Relaxed structures: Pm-3m HfRu(110) on F-43m AlSb(110)

2 cells of HfRu(110) on 1 of AlSb(110), with [1-10] along [1-10]; the film is strained by −4.2% and −4.2% in the plane and +3.5% along its normal. The learned potential PET-MAD placed the film on the substrate, for up to three pairs of terminations. DFT then relaxed up to 6 Å on each side of the interface, with the rest of the substrate held and the rest of the film rigid, and the same atoms of each slab alone.

The strained slab of Pm-3m HfRu(110) alone (12 Hf and 12 Ru atoms), relaxed in r2SCAN+rVV10:
24
Lattice="4.3594 0 0 0 6.1652 0 0 0 25.6" pbc="T T F"
Hf 2.168 0.202 6.831
Hf 2.168 3.285 6.831
Ru 4.348 1.744 7.075
Ru 4.348 4.826 7.075
Hf 4.348 0.203 9.248
Hf 4.348 3.285 9.248
Ru 2.168 1.744 9.302
Ru 2.168 4.827 9.302
Hf 2.168 0.204 11.621
Ru 4.348 1.745 11.649
Hf 2.168 3.287 11.621
Ru 4.348 4.828 11.649
Hf 4.348 0.205 13.978
Ru 2.168 1.747 13.978
Hf 4.348 3.288 13.978
Ru 2.168 4.829 13.978
Ru 4.349 1.744 16.321
Ru 4.349 4.827 16.321
Hf 2.169 0.203 16.378
Hf 2.169 3.285 16.378
Ru 2.167 1.743 18.516
Ru 2.167 4.826 18.516
Hf 4.348 0.203 18.797
Hf 4.348 3.286 18.797
